Relaxed surfaces of ThIrGa (P-62m)

Miller indices refer to the conventional cell with roughly a = 7.2 Å, c = 4.1 Å. A slab's termination, or an adsorbate's site, needn't be the most stable one. Unless it was free, the lattice is the bulk crystal's, which may come from another functional.

A (11-21) slab (12 Ga, 12 Ir and 12 Th atoms), relaxed in PBEsol with the first 18 atoms held:
36
Lattice="8.2213 0 0 -1.0765 8.1505 0 0 0 25.1024" pbc="T T F"
Ga 3.383 3.859 10.496
Ir 5.122 5.843 10.578
Th 1.288 1.47 11.03
Ga 6.482 0.218 11.29
Ga -0.633 6.455 11.29
Th 6.41 3.414 11.694
Th 2.545 6.802 11.694
Ir 4.111 1.563 11.921
Ir 1.011 4.28 11.921
Ga 5.406 6.167 13.182
Ir 0 0 13.264
Th 3.311 3.777 13.716
Ga 2.466 0.612 13.976
Ga 0.284 2.525 13.976
Th 5.644 0.959 14.38
Th 0.212 5.721 14.38
Ir 6.133 3.871 14.607
Ir 3.034 6.587 14.607
Ga 1.342 1.531 7.92
Ir 2.97 3.388 8.14
Ga 5.517 4.142 8.515
Ga 3.384 6.012 8.515
Th 6.457 7.366 8.472
Th 4.421 1.149 8.963
Th 0.56 4.533 8.963
Ir 7.202 1.931 9.22
Ir 0.971 7.393 9.22
Ga 0.237 0.27 15.944
Ir 2.047 2.336 15.928
Th 5.311 6.059 16.331
Ga 4.447 2.868 16.753
Ga 2.26 4.785 16.753
Ir 6.039 0.764 17.039
Th 7.669 3.159 16.995
Ir -0.034 6.087 17.039
Th 2.128 8.016 16.995

A (11-20) slab (9 Ga, 9 Ir and 9 Th atoms), relaxed in PBEsol with the first 9 atoms held:
27
Lattice="4.078 0 0 0 12.3645 0 0 0 25.2722" pbc="T T F"
Ga 2.039 1.451 11.379
Ga 2.039 10.913 11.379
Ir 0 0 12.217
Ir 2.039 4.121 12.217
Ir 2.039 8.243 12.217
Th 0 6.182 12.819
Th 0 2.57 13.701
Th 0 9.794 13.701
Ga 2.039 0 13.893
Ga 2.039 4.784 7.92
Ga 2.039 7.58 7.92
Ir 0 6.182 8.8
Ir 2.039 2.121 8.87
Ir 2.039 10.244 8.87
Th 0 0 9.18
Th 0 3.587 10.1
Th 0 8.777 10.1
Ga 2.039 6.182 10.448
Ga 2.039 4.692 14.93
Ga 2.039 7.672 14.93
Ir 0 6.182 15.669
Ir 2.039 2.113 15.926
Ir 2.039 10.251 15.926
Th 0 0 16.275
Th 0 3.733 17.196
Th 0 8.631 17.196
Ga 2.039 6.182 17.399

A (10-10) slab (9 Ga, 9 Ir and 9 Th atoms), relaxed in PBEsol with the first 12 atoms held:
27
Lattice="4.078 0 0 0 7.1386 0 0 0 33.5572" pbc="T T F"
Ga 2.039 0.838 13.383
Ir 2.039 3.569 13.992
Th 0 5.655 14.502
Th 0 2.085 15.544
Ir 2.039 0 16.053
Ga 2.039 4.407 16.663
Ga 2.039 1.894 18.114
Ir 0 3.569 18.114
Th 0 6.537 18.114
Ga 2.039 4.407 19.565
Ir 2.039 0 20.174
Th 0 2.085 20.684
Ir 2.039 0.09 8.059
Th 0 1.933 8.42
Th 0 5.637 9.322
Ir 2.039 3.538 9.903
Ga 2.039 0.815 10.534
Th 0 2.972 11.92
Ga 2.039 5.447 11.921
Ir 0 7.128 11.914
Th 0 5.618 21.723
Ir 2.039 3.502 22.423
Ga 2.039 0.85 22.727
Ir 0 7.09 24.141
Ga 2.039 5.454 24.257
Th 0 2.863 24.37
Ga 2.039 0.644 25.475

A (20-21) slab (30 Ga, 30 Ir and 30 Th atoms), relaxed in PBEsol with the first 28 atoms held:
90
Lattice="10.8388 0 0 -4.7016 13.4809 0 0 0 27.937" pbc="T T F"
Th 8.092 1.251 11.92
Ir -0.817 3.495 11.916
Th 5.741 7.991 11.92
Ir -3.167 10.236 11.916
Ga 5.155 0.023 12.737
Ga 2.804 6.764 12.737
Th -0.26 5.898 13.553
Ir 7.671 6.456 13.558
Th -2.61 12.639 13.553
Ir 5.321 13.196 13.558
Ga 3.499 2.108 13.893
Ga 1.148 8.848 13.893
Ir 6.137 2.14 13.968
Ga 8.223 3.755 14.044
Th 5.16 4.943 13.968
Ir 3.786 8.881 13.968
Ga 5.872 10.496 14.044
Th 2.809 11.683 13.968
Th 0.322 2.321 14.384
Ir 2.252 4.566 14.379
Th -2.029 9.061 14.384
Ir -0.099 11.306 14.379
Ga 8.223 1.093 15.2
Ga 5.872 7.834 15.2
Th 5.16 0.228 16.017
Ir 2.252 0.785 16.021
Th 2.809 6.968 16.017
Ir -0.099 7.526 16.021
Ga 7.472 4.745 8.069
Th 4.515 3.71 8.774
Th 2.24 10.47 8.795
Ir 1.728 4.193 8.901
Ga 5.842 6.756 8.882
Ir -0.613 10.911 8.899
Ga 8.19 0.086 8.956
Th -0.832 2.794 9.037
Ga 2.106 1.539 9.068
Ga -0.234 8.301 9.104
Th -3.182 9.492 9.071
Ir 8.414 6.779 9.222
Ir 10.676 0.155 9.302
Ir 6.972 2.496 9.387
Th 5.092 0.182 9.47
Th 2.726 6.917 9.485
Ir 4.586 9.04 9.535
Ga -0.213 5.7 10.145
Ga -2.57 12.449 10.081
Th 5.193 11.559 11.028
Th 7.537 4.817 11.147
Ir 4.586 5.381 11.107
Ir 2.252 12.128 11.08
Ir 3.104 1.017 11.481
Ga 0.462 1.083 11.535
Ga -1.89 7.813 11.504
Ir 0.752 7.757 11.508
Th -0.241 10.628 11.541
Ga 5.19 2.67 11.586
Th 2.119 3.879 11.55
Ga 2.832 9.432 11.6
Ga 4.193 9.902 16.34
Ga 6.547 3.148 16.35
Ir 9.198 3.147 16.445
Ga 0.411 4.825 16.438
Th 8.219 6.014 16.39
Ir 6.873 9.887 16.44
Ga -1.956 11.593 16.396
Th 5.834 12.74 16.394
Th 3.382 3.362 16.796
Ir 5.35 5.654 16.825
Th 1.011 10.107 16.904
Ir 2.955 12.366 16.86
Ga 0.386 2.125 17.801
Ga -1.928 8.906 17.862
Ir 3.064 8.506 18.403
Th 8.147 1.259 18.472
Ir 5.269 1.9 18.546
Th 5.865 7.997 18.452
Ir -0.915 11.253 18.635
Ir 1.497 4.351 18.709
Ga -1.146 4.193 18.839
Th 2.657 0.248 18.891
Th 0.418 6.958 18.871
Ga -3.578 10.917 18.863
Ir 8.395 6.51 19.036
Ga 1.073 12.737 18.979
Ir 5.887 13.175 19.036
Th 6.458 4.395 19.147
Ga 3.527 5.936 19.061
Th 3.96 11.069 19.16
Ga 3.503 3.35 19.871

A (21-31) slab (18 Ga, 18 Ir and 18 Th atoms), relaxed in PBEsol with the first 18 atoms held:
54
Lattice="8.2213 0 0 0.9463 10.7974 0 0 0 27.1011" pbc="T T F"
Th 5.334 6.674 11.865
Th 2.235 8.722 12.024
Ir 5.057 9.617 12.028
Ir 2.023 2.903 12.366
Ga 2.307 5.526 12.428
Ir 8.156 6.986 12.704
Ga 0.284 0.961 12.78
Ga 4.489 3.673 12.904
Th 7.667 4.11 13.209
Th 7.357 9.577 13.892
Th 3.311 0.828 14.052
Ir 6.133 1.723 14.056
Ir 4.046 5.806 14.393
Ga 4.329 8.429 14.455
Ir 1.958 9.889 14.731
Ga 2.307 3.864 14.807
Ga 6.512 6.576 14.931
Th 1.469 7.013 15.236
Th 1.424 0.929 7.962
Th 6.49 2.903 8.091
Ir 0.911 3.537 8.111
Ga 7.478 10.446 8.325
Ir 7.003 7.854 8.654
Ir 4.197 1.166 8.797
Ga 5.346 5.972 8.755
Ga 1.335 8.661 8.798
Th 4.63 9.117 9.146
Th 3.293 3.825 9.795
Th 8.456 5.854 9.872
Ir 3.037 6.767 9.983
Ir 0.047 0.035 10.344
Ga 0.276 2.643 10.467
Ir 6.136 4.07 10.651
Ga 2.526 0.774 10.906
Ga 7.451 8.917 10.878
Th 5.657 1.227 11.21
Th 0.23 1.675 15.881
Th 5.346 3.712 16.028
Ir 8.179 4.701 16.098
Ga 5.349 0.541 16.405
Ir 6.079 8.703 16.395
Ir 3.067 1.9 16.926
Ga 4.327 6.734 16.883
Ga 8.579 9.473 17.024
Th 3.493 9.785 17.354
Th 2.275 4.588 17.864
Ir 1.898 7.436 17.877
Th 7.281 6.671 18.1
Ir 7.178 1.027 18.249
Ir 5.156 4.755 18.539
Ga 7.492 3.562 18.569
Ga 6.54 9.836 18.7
Ga 1.296 1.71 18.933
Th 4.75 2.037 19.177

A (21-30) slab (15 Ga, 15 Ir and 15 Th atoms), relaxed in PBEsol with the first 18 atoms held:
45
Lattice="4.078 0 0 0 18.887 0 0 0 28.0065" pbc="T T F"
Ir 2.039 2.698 12.023
Th 0 9.55 12.215
Ga 2.039 14.757 12.483
Ir 2.039 17.538 12.801
Ga 2.039 7.062 12.889
Th 0 0.788 13.003
Ga 2.039 11.907 13.032
Th 0 4.502 13.187
Ir 0 13.491 13.58
Ir 2.039 9.444 14.359
Th 0 16.295 14.552
Ga 2.039 2.616 14.82
Ir 2.039 5.396 15.138
Ga 2.039 13.807 15.226
Th 0 7.534 15.339
Ga 2.039 18.653 15.368
Th 0 11.247 15.523
Ir 0 1.349 15.917
Ga 2.039 1.165 7.939
Ir 2.039 4.184 8.358
Th 0 6.144 8.515
Ga 2.039 17.347 8.477
Ir 0 0.017 9.073
Th 0 2.778 9.826
Ir 2.039 14.916 9.891
Ga 2.039 8.112 10.124
Th 0 12.893 10.6
Ga 2.039 0.315 10.685
Ir 2.039 10.762 10.702
Ga 2.039 5.128 10.754
Th 0 16.586 10.832
Ir 0 6.685 11.245
Ir 2.039 16.29 16.813
Th 0 4.122 16.912
Ga 2.039 9.412 17.134
Ga 2.039 6.5 17.634
Ir 2.039 12.129 17.617
Th 0 14.277 17.564
Ga 2.039 1.749 17.674
Th 0 18.132 17.788
Ir 0 8.061 18.143
Ir 2.039 4.244 18.926
Th 0 10.776 19.175
Ga 2.039 8.387 19.841
Th 0 5.889 20.009

A (20-21) slab (15 Ga, 15 Ir and 15 Th atoms), relaxed in PBEsol with the first 16 atoms held:
45
Lattice="7.1386 0 0 3.5693 10.2342 0 0 0 27.1205" pbc="T T F"
Ga 1.676 1.625 11.92
Ir 3.569 6.12 12.741
Th 5.053 8.682 12.737
Ga 6.301 0.748 13.077
Th 4.171 3.25 13.152
Ir 7.139 3.25 13.152
Ga 6.301 5.751 13.227
Ir 3.569 0.38 13.563
Th 8.622 8.052 13.567
Ga 8.814 4.875 14.384
Th 1.484 1.697 15.2
Ir 3.569 9.369 15.205
Ga 6.301 3.998 15.54
Th 4.171 6.5 15.615
Ir 7.139 6.5 15.615
Ga 6.301 9.001 15.691
Th 5.135 2.352 7.975
Ga 2.674 4.563 8.115
Ir 7.335 10.06 8.074
Th 7.835 7.171 8.226
Ga 9.938 9.561 8.257
Ir 3.373 6.938 8.458
Th 1.52 1.633 8.663
Ir 7.232 4.063 8.746
Ga 5.243 8.683 9.262
Th 5.08 5.475 10.212
Ir 3.582 2.899 10.268
Ir 0.063 0.015 10.682
Th 4.168 0.042 10.724
Ga 9.846 7.794 10.717
Ga 6.315 2.531 10.792
Ir 7.171 7.365 11.037
Th 8.618 4.844 11.136
Th 5.084 1.071 15.989
Ir 3.544 3.663 16.025
Ga 8.816 8.099 16.995
Th 8.619 4.91 17.634
Ir 7.096 2.37 17.751
Ir 7.097 9.877 17.919
Ga 6.375 7.302 18.055
Th 4.234 9.654 18.092
Ga 2.638 2.054 18.204
Th 5.112 4.303 18.347
Ir 3.737 6.795 18.254
Ga 5.123 1.202 19.076

A (21-31) slab (18 Ga, 18 Ir and 18 Th atoms), relaxed in PBEsol with the first 22 atoms held:
54
Lattice="8.2213 0 0 0.9463 10.7974 0 0 0 27.4466" pbc="T T F"
Th 3.311 0.828 11.523
Ir 6.133 1.723 11.527
Ir 4.046 5.806 11.865
Ga 4.329 8.429 11.927
Ir 1.958 9.889 12.203
Ga 2.307 3.864 12.279
Ga 6.512 6.576 12.403
Th 1.469 7.013 12.708
Th 0.212 1.683 13.391
Th 5.334 3.731 13.551
Ir 8.156 4.626 13.554
Ir 6.068 8.709 13.892
Ga 5.406 0.535 13.954
Ir 3.034 1.995 14.23
Ga 4.329 6.767 14.306
Ga 8.535 9.479 14.43
Th 3.491 9.916 14.735
Th 2.235 4.586 15.419
Th 7.357 6.634 15.578
Ir 1.958 7.529 15.582
Ir 7.145 0.815 15.92
Ga 7.429 3.438 15.982
Ga 0.332 2.592 7.983
Ir 9.057 10.746 8.171
Ga 2.37 0.757 8.392
Ir 6.306 3.954 8.403
Ga 7.389 8.936 8.378
Th 5.674 1.341 8.661
Th 5.426 6.706 9.37
Th 2.278 8.775 9.471
Ir 5.049 9.631 9.481
Ir 2.026 2.858 9.902
Ga 2.267 5.5 9.883
Ir 8.165 7.017 10.198
Ga 4.45 3.743 10.253
Ga 0.246 0.969 10.41
Th 7.687 4.153 10.661
Th 7.347 9.58 11.406
Ir 5.107 4.917 16.304
Ga 6.344 9.659 16.299
Ga 1.371 1.551 16.436
Th 4.55 2.007 16.697
Th 4.297 7.481 17.388
Th 1.127 9.472 17.625
Ir 3.881 10.456 17.689
Ir 1.001 3.749 17.893
Ga 1.19 6.322 18.127
Ir 7.088 7.816 18.184
Ga 7.405 1.697 18.419
Ga 3.425 4.513 18.544
Th 6.603 4.776 18.768
Th 6.234 10.308 19.237
Ir 4.959 2.414 19.343
Th 2.18 1.754 19.451

A (10-11) slab (12 Ga, 12 Ir and 12 Th atoms), relaxed in PBEsol with the first 14 atoms held:
36
Lattice="7.1386 0 0 3.5693 7.4061 0 0 0 28.9495" pbc="T T F"
Ga 9.87 7.317 12.013
Ir 7.139 6.809 12.349
Th 4.171 2.245 12.916
Ir 7.139 2.245 12.916
Ir 3.569 5.088 13.483
Ga 6.301 4.58 13.819
Th 1.484 0.1 14.331
Ga 1.676 3.368 14.618
Th 8.622 6.636 14.905
Ga 6.301 2.157 15.417
Ir 3.569 1.648 15.753
Th 4.171 4.491 16.32
Ir 7.139 4.491 16.32
Ir 3.569 7.334 16.888
Ga 5.36 6.215 8.049
Th 1.307 2.314 8.278
Ga 2.686 5.109 8.758
Ir 7.195 4.684 8.991
Th 4.281 0.121 9.525
Ir 3.66 7.39 9.491
Ir 3.46 2.814 10.04
Ga 6.225 2.43 10.356
Th 5.08 5.268 10.995
Ga 1.703 1.149 11.213
Th 8.606 4.371 11.546
Ga 6.294 6.817 17.175
Th 1.496 2.348 17.666
Ga 8.849 5.586 18.001
Th 5.089 1.408 18.353
Ga 6.205 4.301 18.84
Ir 3.496 3.926 19.202
Ir 7.095 6.74 19.648
Th 4.288 6.634 19.689
Ir 7.323 2.21 20.095
Ga 2.74 1.602 20.504
Th 8.477 4.471 20.888

A (31-40) slab (18 Ga, 18 Ir and 18 Th atoms), relaxed in PBEsol with the first 22 atoms held:
54
Lattice="4.078 0 0 0 25.7387 0 0 0 27.5392" pbc="T T F"
Ir 2.039 2.97 11.875
Ga 2.039 12.233 12.044
Ga 2.039 7.394 12.342
Ir 0 13.859 12.447
Th 0 4.872 12.871
Th 0 1.157 13.025
Ga 2.039 21.951 12.954
Ir 2.039 24.749 13.018
Th 0 16.74 13.16
Ir 2.039 9.899 13.59
Ga 2.039 19.162 13.759
Ga 2.039 14.324 14.057
Ir 0 20.789 14.161
Th 0 11.802 14.585
Ga 2.039 3.142 14.669
Ir 2.039 5.94 14.733
Th 0 8.086 14.739
Th 0 23.67 14.874
Ir 2.039 16.829 15.305
Ga 2.039 0.353 15.474
Ga 2.039 21.254 15.771
Ir 0 1.98 15.876
Ga 2.039 1.08 7.953
Ir 2.039 4.119 8.102
Th 0 6.087 8.071
Ga 2.039 24.162 8.731
Ir 0 0.024 9.18
Ga 2.039 8.212 9.458
Th 0 2.856 9.687
Ir 2.039 11.03 9.784
Th 0 13.033 9.754
Ir 2.039 21.872 10.338
Ga 2.039 5.288 10.4
Ir 0 6.897 10.733
Ga 2.039 0.478 10.761
Th 0 23.612 11.144
Ga 2.039 15.142 11.174
Th 0 19.922 11.23
Th 0 9.81 11.386
Ir 2.039 17.816 11.54
Th 0 18.817 16.177
Ga 2.039 10.102 16.348
Th 0 14.981 16.348
Th 0 4.829 16.619
Ir 2.039 12.836 16.6
Ir 2.039 23.957 16.904
Ga 2.039 7.253 17.122
Ir 0 8.849 17.494
Ga 2.039 2.51 17.622
Th 0 25.695 17.85
Th 0 11.639 18.268
Ir 2.039 5.112 18.606
Ga 2.039 9.324 19.149
Th 0 6.849 19.543

A (31-40) slab (18 Ga, 18 Ir and 18 Th atoms), relaxed in PBEsol with the first 23 atoms held:
54
Lattice="4.078 0 0 0 25.7387 0 0 0 25.773" pbc="T T F"
Th 0 4.872 10.95
Ga 2.039 21.951 11.034
Th 0 1.157 11.104
Ir 2.039 24.749 11.098
Th 0 16.74 11.239
Ir 2.039 9.899 11.67
Ga 2.039 19.162 11.839
Ga 2.039 14.324 12.136
Ir 0 20.789 12.241
Ga 2.039 3.142 12.748
Th 0 11.802 12.665
Ir 2.039 5.94 12.813
Th 0 8.086 12.819
Th 0 23.67 12.954
Ir 2.039 16.829 13.384
Ga 2.039 0.353 13.553
Ga 2.039 21.254 13.851
Ir 0 1.98 13.956
Th 0 18.731 14.38
Ga 2.039 10.071 14.463
Ir 2.039 12.869 14.527
Th 0 15.016 14.534
Th 0 4.861 14.669
Th 0 2.941 7.878
Ga 2.039 5.496 8.347
Ir 2.039 21.738 8.512
Ga 2.039 0.477 8.711
Ir 0 6.869 9.1
Th 0 23.629 9.185
Th 0 19.888 9.322
Ga 2.039 15.038 9.423
Th 0 9.779 9.603
Ir 2.039 17.761 9.63
Ir 2.039 2.991 9.755
Ga 2.039 12.3 9.997
Ga 2.039 7.435 10.498
Ir 0 13.795 10.57
Ir 2.039 23.684 15.119
Ga 2.039 7.23 15.271
Ga 2.039 2.503 15.546
Ir 0 8.869 15.598
Ir 2.039 19.814 16.023
Th 0 25.694 16.06
Ga 2.039 17.146 16.349
Th 0 21.829 16.254
Th 0 11.749 16.367
Ir 2.039 5.023 16.929
Ga 2.039 14.253 16.995
Ir 0 15.739 17.035
Ga 2.039 9.369 17.187
Ir 2.039 1.049 17.714
Th 0 6.922 17.712
Th 0 3.036 17.859
Ga 2.039 24.189 17.87

A (10-10) slab (9 Ga, 9 Ir and 9 Th atoms), relaxed in PBEsol:
27
Lattice="4.078 0 0 0 7.1386 0 0 0 33.1247" pbc="T T F"
Th 0 5.655 7.997
Ir 2.039 3.727 8.482
Ga 2.039 0.901 8.838
Th 0 2.936 10.327
Ga 2.039 5.443 10.447
Ir 0 7.081 10.411
Ga 2.039 0.842 11.823
Ir 2.039 3.545 12.431
Th 0 5.631 12.978
Th 0 2.077 13.98
Ir 2.039 7.124 14.518
Ga 2.039 4.388 15.109
Ga 2.039 1.883 16.562
Ir 0 3.543 16.562
Th 0 6.519 16.562
Ga 2.039 4.388 18.016
Ir 2.039 7.124 18.607
Th 0 2.077 19.145
Th 0 5.631 20.147
Ir 2.039 3.545 20.693
Ga 2.039 0.842 21.302
Ga 2.039 5.443 22.678
Ir 0 7.081 22.714
Th 0 2.936 22.798
Ga 2.039 0.901 24.287
Ir 2.039 3.727 24.643
Th 0 5.655 25.128
